Relaxed structures: R3m InSe(0001) on P-1 In4Sn3O12(001)

8 cells of InSe(0001) on 3 of In4Sn3O12(001), with [1-210] along [110]; the film is strained by +2.3% and −0.1% in the plane and −0.7% along its normal. The learned potential PET-MAD placed the film on the substrate, for up to three pairs of terminations. DFT then relaxed up to 6 Å on each side of the interface, with the rest of the substrate held and the rest of the film rigid, and the same atoms of each slab alone.

The interface (96 In, 144 O, 48 Se and 36 Sn atoms), relaxed in r2SCAN+rVV10:
324
Lattice="5.1666 6.1835 0 -13.3661 6.1835 0 0 0 61.44" pbc="T T F"
O -13.145 6.441 6.769
O -6.968 6.441 6.769
O -0.79 6.441 6.769
O -3.29 1.635 6.901
O -10.478 7.819 6.901
O -4.301 7.819 6.901
Sn -1.435 1.059 7.304
Sn -8.624 7.242 7.304
Sn -2.446 7.242 7.304
O -1.175 3.173 7.501
O -8.364 9.357 7.501
O -2.186 9.357 7.501
In -3.239 3.551 7.808
In 2.939 3.551 7.808
In -4.25 9.735 7.808
O -9.763 5.561 8.11
O -3.585 5.561 8.11
O 2.593 5.561 8.11
In -11.782 6.718 8.344
In -5.605 6.718 8.344
In 0.573 6.718 8.344
O -4.769 2.676 8.902
O 1.408 2.676 8.902
O -5.78 8.859 8.902
O -0.877 1.22 9.272
O -8.065 7.404 9.272
O -1.887 7.404 9.272
Sn -6.633 3.22 9.433
Sn -0.455 3.22 9.433
Sn -7.644 9.403 9.433
O -6.379 5.202 9.671
O -0.201 5.202 9.671
O -7.39 11.386 9.671
O -2.459 3.621 9.991
O -9.647 9.805 9.991
O -3.47 9.805 9.991
In -8.941 5.779 10.251
In -2.764 5.779 10.251
In 3.414 5.779 10.251
O -10.73 6.997 10.44
O -4.552 6.997 10.44
O 1.626 6.997 10.44
Sn -3.785 2.646 11.31
O -5.853 3.021 11.322
O 0.324 3.021 11.322
Sn -10.973 8.829 11.31
Sn -4.796 8.829 11.31
O -6.864 9.204 11.322
In -11.96 5.579 11.752
In -5.782 5.579 11.752
In 0.395 5.579 11.752
O -10.047 4.69 11.964
O -3.869 4.69 11.964
O 2.308 4.69 11.964
O -7.839 6.209 11.968
O -1.661 6.209 11.968
O 4.517 6.209 11.968
O -2.318 2.848 12.865
O -11.715 7.512 12.861
O -5.538 7.512 12.861
O 0.64 7.512 12.861
O -9.507 9.031 12.865
O -3.329 9.031 12.865
In -0.429 1.951 13.042
In -7.617 8.135 13.042
In -1.44 8.135 13.042
Sn -8.591 4.865 13.525
Sn -2.413 4.865 13.525
Sn 3.765 4.865 13.525
O -6.503 4.611 13.578
O -0.325 4.611 13.578
O -7.514 10.794 13.578
O -8.9 6.713 14.331
O -2.722 6.713 14.331
O 3.455 6.713 14.331
In -3.554 1.77 14.65
In -10.743 7.953 14.65
In -4.565 7.953 14.65
O -3.75 3.975 14.839
O 2.428 3.975 14.839
O -4.761 10.158 14.839
O 0.267 2.336 15.085
O -6.922 8.519 15.085
O -0.744 8.519 15.085
Sn -5.685 4.346 15.464
Sn 0.493 4.346 15.464
Sn -6.696 10.529 15.464
O -11.493 6.324 15.904
O -5.316 6.324 15.904
O 0.862 6.324 15.904
O -7.595 4.826 15.973
O -1.417 4.826 15.973
O -8.606 11.009 15.973
In -0.678 0.782 16.238
In -7.866 6.966 16.238
In -1.689 6.966 16.238
O -2.539 1.979 16.55
O -9.727 8.162 16.55
O -3.55 8.162 16.55
In -2.762 3.92 17.32
In -9.95 10.104 17.32
In -3.773 10.104 17.32
O -4.935 4.09 17.384
O 1.243 4.09 17.384
O -5.946 10.274 17.384
Sn -10.882 6.848 17.83
Sn -4.705 6.848 17.83
Sn 1.473 6.848 17.83
O 0.477 1.328 17.932
O -6.712 7.511 17.932
O -0.534 7.511 17.932
O -9.05 6 17.978
O -2.873 6 17.978
O 3.305 6 17.978
O -7.41 3.953 18.93
O -1.232 3.953 18.93
O -8.421 10.136 18.93
O -3.57 2.441 18.976
O -10.759 8.625 18.976
O -4.581 8.625 18.976
Sn -5.578 3.104 19.078
Sn 0.6 3.104 19.078
Sn -6.589 9.287 19.078
O -11.525 5.862 19.523
O -5.347 5.862 19.523
O 0.83 5.862 19.523
In -7.521 6.032 19.587
In -1.343 6.032 19.587
In 4.834 6.032 19.587
O -0.555 1.79 20.357
O -7.743 7.973 20.357
O -1.566 7.973 20.357
In -2.416 2.986 20.669
In -9.604 9.17 20.669
In -3.427 9.17 20.669
O -8.865 5.126 20.934
O -2.688 5.126 20.934
O 3.49 5.126 20.934
O -4.967 3.628 21.004
O 1.211 3.628 21.004
O -5.978 9.812 21.004
Sn -10.775 5.607 21.444
Sn -4.597 5.607 21.444
Sn 1.58 5.607 21.444
O -10.549 7.616 21.822
O -4.371 7.616 21.822
O 1.806 7.616 21.822
O -12.71 5.978 22.069
O -6.532 5.978 22.069
O -0.355 5.978 22.069
In 0.461 1.999 22.257
In -6.728 8.183 22.257
In -0.55 8.183 22.257
O -1.382 3.239 22.577
O -8.571 9.423 22.577
O -2.393 9.423 22.577
O -9.957 5.342 23.33
O -3.78 5.342 23.33
O 2.398 5.342 23.33
Sn -7.869 5.087 23.383
Sn -1.692 5.087 23.383
Sn -8.88 11.271 23.383
In -2.665 1.818 23.865
In -9.854 8.001 23.865
In -3.676 8.001 23.865
O -0.776 0.921 24.042
O -4.745 2.44 24.046
O 1.433 2.44 24.046
O -7.964 7.104 24.042
O -1.787 7.104 24.042
O -5.756 8.623 24.046
O -2.451 3.758 24.925
O -6.411 5.238 24.937
O -0.242 5.246 24.944
O -9.645 9.94 24.918
O -3.456 9.932 24.92
O -7.43 11.424 24.946
In 1.669 4.369 25.138
In -5.518 10.543 25.131
In -4.501 4.37 25.155
Sn 0.7 1.107 25.602
O -10.6 6.92 25.561
O -4.422 6.929 25.587
O 1.729 6.935 25.598
Sn -6.49 7.285 25.597
Sn -0.329 7.303 25.589
O -5.736 2.941 26.475
O 0.442 2.944 26.46
O -6.766 9.115 26.461
In -1.355 4.184 26.65
In -8.554 10.35 26.643
In -7.54 4.152 26.659
O -7.817 6.312 26.908
O -1.649 6.348 26.927
O 4.509 6.331 26.911
O -10.069 4.724 27.192
O -3.9 4.746 27.242
O 2.287 4.747 27.222
Sn -9.814 6.697 27.442
Sn -3.649 6.728 27.487
Sn 2.51 6.726 27.486
O -2.222 2.539 27.618
O -9.432 8.711 27.614
O -3.234 8.723 27.668
O -11.697 7.205 27.935
O -5.53 7.244 27.977
O 0.662 7.257 28.057
In -4.704 3.218 28.546
In 1.52 3.193 28.47
In -5.714 9.393 28.491
O -6.715 4.362 28.804
O -0.543 4.403 28.758
O -7.735 10.546 28.768
In 0.139 0.194 29.07
In -7.02 6.361 29.123
In -0.891 6.392 29.148
O -9.098 6.748 29.365
O -2.963 6.789 29.435
O 3.253 6.794 29.419
Sn -1.639 2.73 29.56
Sn -8.834 8.847 29.571
Sn -2.706 8.898 29.655
O 0.231 2.155 29.885
O -6.987 8.286 29.995
O -0.831 8.324 30.021
O -3.296 3.538 30.105
O -10.513 9.594 30.103
O -4.405 9.705 30.085
Se -1.544 5.334 32.544
Se -5.578 6.108 32.482
Se -4.139 2.189 32.615
Se 2.387 4.617 32.632
Se -9.56 6.928 32.611
Se -7.002 10.047 32.584
Se -0.217 1.451 32.748
Se -2.906 9.19 32.699
In -3.787 4.543 33.749
In -5.233 8.434 33.746
In -7.754 5.411 33.837
In 0.214 3.814 33.869
In -11.743 6.122 33.895
In -1.127 7.602 33.883
In -9.205 9.259 33.858
In 2.734 6.863 33.952
In 0.2 3.802 36.647
In -3.78 4.574 36.593
In -7.767 5.347 36.64
In -5.194 8.432 36.596
In -9.178 9.215 36.642
In -11.758 6.117 36.663
In 2.783 6.89 36.683
In -1.197 7.651 36.656
Se -0.171 1.479 37.881
Se -4.158 2.252 37.881
Se 2.412 4.571 37.881
Se -1.575 5.344 37.881
Se -5.562 6.117 37.881
Se -9.55 6.89 37.881
Se -2.979 9.209 37.881
Se -6.966 9.982 37.881
Se -1.963 3.021 40.973
Se -5.95 3.793 40.973
Se 0.621 6.112 40.973
Se -3.367 6.885 40.973
Se -7.354 7.658 40.973
Se -11.342 8.431 40.973
Se -4.771 10.75 40.973
Se -8.758 11.523 40.973
In -0.184 1.475 42.216
In -4.172 2.248 42.216
In 2.399 4.567 42.216
In -1.588 5.34 42.216
In -5.576 6.113 42.216
In -9.563 6.886 42.216
In -2.992 9.205 42.216
In -6.98 9.977 42.216
In -0.189 1.481 45.007
In -4.177 2.254 45.007
In 2.394 4.573 45.007
In -1.593 5.346 45.007
In -5.581 6.119 45.007
In -9.568 6.892 45.007
In -2.997 9.21 45.007
In -6.985 9.983 45.007
Se -1.968 3.025 46.251
Se -5.955 3.798 46.251
Se 0.615 6.117 46.251
Se -3.372 6.89 46.251
Se -7.36 7.663 46.251
Se -11.347 8.436 46.251
Se -4.776 10.755 46.251
Se -8.764 11.527 46.251
Se 0.227 3.793 49.342
Se -3.76 4.566 49.342
Se -7.747 5.339 49.342
Se -11.735 6.112 49.342
Se 2.811 6.885 49.342
Se -1.177 7.658 49.342
Se -5.164 8.431 49.342
Se -9.151 9.204 49.342
In -1.982 3.021 50.586
In -5.969 3.794 50.586
In 0.602 6.113 50.586
In -3.386 6.886 50.586
In -7.373 7.659 50.586
In -11.36 8.432 50.586
In -4.79 10.751 50.586
In -8.777 11.523 50.586
In -1.987 3.029 53.379
In -5.975 3.802 53.379
In 0.596 6.12 53.379
In -3.391 6.893 53.379
In -7.379 7.666 53.379
In -11.366 8.439 53.379
In -4.795 10.758 53.379
In -8.783 11.531 53.379
Se 0.222 3.799 54.626
Se -3.766 4.572 54.626
Se -7.753 5.345 54.626
Se -11.74 6.118 54.626
Se 2.805 6.891 54.626
Se -1.182 7.664 54.626
Se -5.17 8.437 54.626
Se -9.157 9.21 54.626

The strained slab of R3m InSe(0001) alone (48 In and 48 Se atoms), relaxed in r2SCAN+rVV10:
96
Lattice="5.1666 6.1835 0 -13.3661 6.1835 0 0 0 35.84" pbc="T T F"
Se -0.167 1.473 6.906
Se -4.153 2.247 6.906
Se 2.417 4.565 6.905
Se -1.57 5.338 6.906
Se -5.557 6.111 6.905
Se -9.545 6.884 6.905
Se -2.975 9.203 6.906
Se -6.962 9.976 6.906
In 0.207 3.794 8.152
In -3.78 4.567 8.152
In -7.767 5.34 8.152
In -11.756 6.111 8.152
In 2.789 6.885 8.152
In -1.197 7.659 8.152
In -5.183 8.431 8.152
In -9.172 9.203 8.152
In 0.203 3.79 10.947
In -3.784 4.562 10.947
In -7.771 5.335 10.947
In -11.759 6.108 10.947
In 2.786 6.881 10.947
In -1.2 7.654 10.947
In -5.188 8.427 10.947
In -9.175 9.2 10.947
Se -0.17 1.47 12.19
Se -4.157 2.243 12.19
Se 2.414 4.562 12.19
Se -1.574 5.335 12.19
Se -5.561 6.108 12.19
Se -9.549 6.88 12.19
Se -2.978 9.199 12.19
Se -6.965 9.972 12.19
Se -1.962 3.011 15.281
Se -5.949 3.784 15.281
Se 0.622 6.103 15.281
Se -3.366 6.876 15.281
Se -7.353 7.649 15.281
Se -11.34 8.422 15.281
Se -4.77 10.741 15.281
Se -8.757 11.514 15.281
In -0.183 1.466 16.525
In -4.17 2.239 16.525
In 2.4 4.558 16.525
In -1.587 5.33 16.525
In -5.575 6.103 16.525
In -9.562 6.876 16.525
In -2.991 9.195 16.525
In -6.979 9.968 16.525
In -0.188 1.472 19.316
In -4.175 2.245 19.316
In 2.395 4.564 19.316
In -1.592 5.336 19.316
In -5.579 6.109 19.316
In -9.567 6.882 19.316
In -2.996 9.201 19.316
In -6.983 9.974 19.316
Se -1.967 3.016 20.559
Se -5.954 3.789 20.559
Se 0.616 6.108 20.559
Se -3.371 6.88 20.559
Se -7.358 7.653 20.559
Se -11.346 8.426 20.559
Se -4.775 10.745 20.559
Se -8.762 11.518 20.559
Se 0.229 3.784 23.651
Se -3.759 4.557 23.651
Se -7.746 5.33 23.651
Se -11.733 6.103 23.651
Se 2.812 6.876 23.651
Se -1.175 7.649 23.651
Se -5.163 8.422 23.651
Se -9.15 9.195 23.651
In -1.98 3.012 24.895
In -5.968 3.785 24.895
In 0.603 6.103 24.895
In -3.384 6.876 24.895
In -7.372 7.649 24.895
In -11.359 8.422 24.895
In -4.788 10.741 24.895
In -8.776 11.514 24.895
In -1.986 3.019 27.687
In -5.974 3.792 27.687
In 0.597 6.111 27.687
In -3.39 6.884 27.687
In -7.378 7.657 27.687
In -11.365 8.43 27.687
In -4.794 10.749 27.687
In -8.782 11.522 27.687
Se 0.223 3.789 28.935
Se -3.764 4.562 28.935
Se -7.752 5.335 28.935
Se -11.739 6.108 28.935
Se 2.806 6.881 28.935
Se -1.181 7.654 28.935
Se -5.168 8.427 28.935
Se -9.156 9.2 28.935

The interface (96 In, 144 O, 48 Se and 36 Sn atoms), relaxed in r2SCAN+rVV10:
324
Lattice="5.1666 6.1835 0 -13.3661 6.1835 0 0 0 61.44" pbc="T T F"
O -9.258 6.325 6.556
O -3.081 6.325 6.556
O 3.097 6.325 6.556
Sn -1.984 1.909 7.302
O -3.868 2.599 7.33
Sn -9.173 8.092 7.302
Sn -2.995 8.092 7.302
O -11.057 8.782 7.33
O -4.879 8.782 7.33
O -7.559 3.777 7.451
O -1.381 3.777 7.451
O -8.569 9.961 7.451
In -9.957 4.721 7.733
In -3.779 4.721 7.733
In 2.399 4.721 7.733
O -11.799 5.727 8.111
O -5.621 5.727 8.111
O 0.556 5.727 8.111
O -0.847 1.602 8.937
In -12.066 7.658 8.896
In -5.889 7.658 8.896
In 0.289 7.658 8.896
O -8.036 7.786 8.937
O -1.858 7.786 8.937
Sn -6.777 4.452 9.293
Sn -0.599 4.452 9.293
Sn -7.788 10.636 9.293
O -8.795 5.099 9.462
O -2.618 5.099 9.462
O 3.56 5.099 9.462
O -4.983 3.542 9.556
O 1.194 3.542 9.556
O -5.994 9.726 9.556
O -3.283 1.539 10.414
O -10.472 7.723 10.414
O -4.294 7.723 10.414
O -12.842 6.222 10.522
O -6.665 6.222 10.522
O -0.487 6.222 10.522
Sn -8.667 6.831 10.649
Sn -2.489 6.831 10.649
Sn 3.688 6.831 10.649
O -7.442 3.483 11.047
O -1.264 3.483 11.047
O -8.452 9.666 11.047
In -3.429 3.615 11.103
In 2.749 3.615 11.103
In -4.44 9.799 11.103
O -9.839 5.556 11.896
O -3.661 5.556 11.896
O 2.516 5.556 11.896
In -11.687 6.755 12.201
In -5.51 6.755 12.201
In 0.668 6.755 12.201
O -0.872 1.214 12.536
O -4.77 2.712 12.467
O 1.407 2.712 12.467
O -8.061 7.397 12.536
O -1.883 7.397 12.536
O -5.781 8.895 12.467
Sn -6.68 3.192 12.976
Sn -0.502 3.192 12.976
Sn -7.691 9.376 12.976
O -6.454 5.202 13.354
O -0.277 5.202 13.354
O -7.465 11.385 13.354
O -2.438 3.563 13.601
O -9.626 9.746 13.601
O -3.449 9.746 13.601
In -8.811 5.768 13.79
In -2.633 5.768 13.79
In 3.545 5.768 13.79
O -10.654 7.008 14.109
O -4.476 7.008 14.109
O 1.702 7.008 14.109
Sn -3.774 2.673 14.915
O -5.862 2.927 14.862
O 0.315 2.927 14.862
Sn -10.963 8.856 14.915
Sn -4.785 8.856 14.915
O -6.873 9.111 14.862
In -11.936 5.586 15.397
In -5.759 5.586 15.397
In 0.419 5.586 15.397
O -10.047 4.69 15.575
O -3.869 4.69 15.575
O 2.308 4.69 15.575
O -7.839 6.209 15.579
O -1.661 6.209 15.579
O 4.517 6.209 15.579
O -2.318 2.848 16.476
O -11.715 7.512 16.471
O -5.538 7.512 16.471
O 0.64 7.512 16.471
O -9.507 9.031 16.476
O -3.329 9.031 16.476
In -0.429 1.951 16.653
In -7.617 8.135 16.653
In -1.44 8.135 16.653
Sn -8.591 4.865 17.135
Sn -2.413 4.865 17.135
Sn 3.765 4.865 17.135
O -6.503 4.611 17.188
O -0.325 4.611 17.188
O -7.514 10.794 17.188
O -8.9 6.713 17.941
O -2.722 6.713 17.941
O 3.455 6.713 17.941
In -3.554 1.77 18.26
In -10.743 7.953 18.26
In -4.565 7.953 18.26
O -3.75 3.975 18.449
O 2.428 3.975 18.449
O -4.761 10.158 18.449
O 0.267 2.336 18.696
O -6.922 8.519 18.696
O -0.744 8.519 18.696
Sn -5.685 4.346 19.074
Sn 0.493 4.346 19.074
Sn -6.696 10.529 19.074
O -11.493 6.324 19.514
O -5.316 6.324 19.514
O 0.862 6.324 19.514
O -7.595 4.826 19.583
O -1.417 4.826 19.583
O -8.606 11.009 19.583
In -0.678 0.782 19.849
In -7.866 6.966 19.849
In -1.689 6.966 19.849
O -2.539 1.979 20.161
O -9.727 8.162 20.161
O -3.55 8.162 20.161
In -2.762 3.92 20.931
In -9.95 10.104 20.931
In -3.773 10.104 20.931
O -4.935 4.09 20.995
O 1.243 4.09 20.995
O -5.946 10.274 20.995
Sn -10.882 6.848 21.44
Sn -4.705 6.848 21.44
Sn 1.473 6.848 21.44
O 0.477 1.328 21.542
O -6.712 7.511 21.542
O -0.534 7.511 21.542
O -9.05 6 21.588
O -2.873 6 21.588
O 3.305 6 21.588
O -7.41 3.953 22.54
O -1.232 3.953 22.54
O -8.421 10.136 22.54
O -3.57 2.441 22.586
O -10.759 8.625 22.586
O -4.581 8.625 22.586
Sn -5.578 3.104 22.688
Sn 0.6 3.104 22.688
Sn -6.589 9.287 22.688
O -11.525 5.862 23.134
O -5.347 5.862 23.134
O 0.83 5.862 23.134
In -7.521 6.032 23.197
In -1.343 6.032 23.197
In 4.834 6.032 23.197
O -0.555 1.79 23.968
O -7.743 7.973 23.968
O -1.566 7.973 23.968
In -2.416 2.986 24.28
In -9.604 9.17 24.28
In -3.427 9.17 24.28
O -8.865 5.126 24.545
O -2.688 5.126 24.545
O 3.49 5.126 24.545
O -4.967 3.628 24.614
O 1.211 3.628 24.614
O -5.978 9.812 24.614
Sn -10.784 5.624 25.047
Sn -4.608 5.622 25.044
Sn 1.569 5.625 25.046
O -12.725 6.038 25.538
O -6.554 6.037 25.543
O -10.484 7.582 25.483
O -4.337 7.586 25.484
O 1.858 7.585 25.471
O -0.376 6.042 25.557
In 0.404 2.052 25.875
In -6.776 8.23 25.877
In -0.612 8.233 25.878
O -1.482 3.235 26.227
O -8.664 9.416 26.236
O -2.494 9.4 26.224
Sn -7.924 5.148 26.732
Sn -8.922 11.348 26.748
Sn -1.749 5.152 26.756
O -9.947 5.126 26.876
O -3.781 5.156 26.882
O 2.418 5.176 26.883
O -0.817 0.95 27.562
In -2.749 1.773 27.635
O -4.796 2.398 27.641
O 1.407 2.463 27.624
O -8.027 7.093 27.609
O -1.871 7.091 27.624
In -9.916 7.999 27.648
In -3.787 7.94 27.655
O -5.828 8.601 27.66
O -6.627 4.99 28.245
O -0.429 5.038 28.265
O -7.606 11.243 28.256
In -4.643 4.398 28.685
In 1.58 4.462 28.714
In -5.636 10.612 28.698
O -2.767 3.497 29.008
O -3.815 9.626 29.043
O -9.925 9.714 29.036
Sn 0.665 1.171 29.136
O -10.8 6.636 29.138
O -4.679 6.593 29.165
O 1.559 6.626 29.152
Sn -0.382 7.239 29.166
Sn -6.586 7.304 29.19
O -5.811 2.929 30.014
O 0.504 3.038 30.048
In -7.441 4.218 30.096
In -1.226 4.189 30.137
O -6.809 9.198 30.061
In -8.425 10.534 30.142
O -0.307 0.191 30.531
O -7.465 6.195 30.593
O -1.146 6.166 30.66
Se -10.787 8.302 32.742
Se -1.46 2.98 32.819
Se -9.362 4.462 32.803
Se 1.205 5.993 32.802
Se -2.877 6.832 32.843
Se -5.419 3.751 32.916
Se -6.755 7.572 32.898
Se -8.222 11.22 33.033
In 0.374 1.338 33.952
In -1.05 5.34 34.042
In -8.993 6.797 34.038
In -3.664 2.127 34.068
In 2.829 4.375 34.141
In -2.461 9.105 34.127
In -5.014 6.053 34.165
In -6.32 9.78 34.182
In 0.361 1.378 36.824
In -3.622 2.148 36.875
In 2.938 4.456 36.906
In -1.043 5.244 36.854
In -5.029 6.014 36.909
In -9.015 6.781 36.85
In -2.451 9.106 36.898
In -6.416 9.88 36.924
Se -1.414 2.92 38.12
Se -5.402 3.693 38.12
Se -9.389 4.465 38.12
Se 1.169 6.011 38.12
Se -2.819 6.784 38.12
Se -6.806 7.557 38.12
Se -10.793 8.33 38.12
Se -8.21 11.422 38.12
Se 0.781 3.688 41.212
Se -3.206 4.461 41.212
Se -7.194 5.234 41.212
Se -11.181 6.007 41.212
Se 3.364 6.78 41.212
Se -0.623 7.553 41.212
Se -4.61 8.325 41.212
Se -8.598 9.098 41.212
In -1.428 2.916 42.455
In -5.415 3.688 42.455
In -9.403 4.461 42.455
In 1.155 6.007 42.455
In -2.832 6.78 42.455
In -6.819 7.553 42.455
In -10.807 8.326 42.455
In -8.223 11.418 42.455
In -1.433 2.921 45.246
In -5.42 3.694 45.246
In -9.407 4.467 45.246
In 1.151 6.013 45.246
In -2.837 6.786 45.246
In -6.824 7.559 45.246
In -10.811 8.332 45.246
In -8.228 11.424 45.246
Se 0.776 3.693 46.49
Se -3.212 4.465 46.49
Se -7.199 5.238 46.49
Se -11.186 6.011 46.49
Se 3.359 6.784 46.49
Se -0.628 7.557 46.49
Se -4.616 8.33 46.49
Se -8.603 9.103 46.49
Se 0.388 1.369 49.581
Se -3.599 2.142 49.581
Se 2.971 4.461 49.581
Se -1.016 5.234 49.581
Se -5.003 6.007 49.581
Se -8.991 6.78 49.581
Se -2.42 9.098 49.581
Se -6.408 9.871 49.581
In 0.762 3.688 50.825
In -3.225 4.461 50.825
In -7.212 5.234 50.825
In -11.2 6.007 50.825
In 3.346 6.78 50.825
In -0.642 7.553 50.825
In -4.629 8.326 50.825
In -8.616 9.099 50.825
In 0.757 3.696 53.618
In -3.231 4.469 53.618
In -7.218 5.242 53.618
In -11.206 6.015 53.618
In 3.34 6.788 53.618
In -0.647 7.561 53.618
In -4.635 8.334 53.618
In -8.622 9.107 53.618
Se 0.382 1.375 54.865
Se -3.605 2.147 54.865
Se 2.966 4.466 54.865
Se -1.022 5.239 54.865
Se -5.009 6.012 54.865
Se -8.997 6.785 54.865
Se -2.426 9.104 54.865
Se -6.413 9.877 54.865
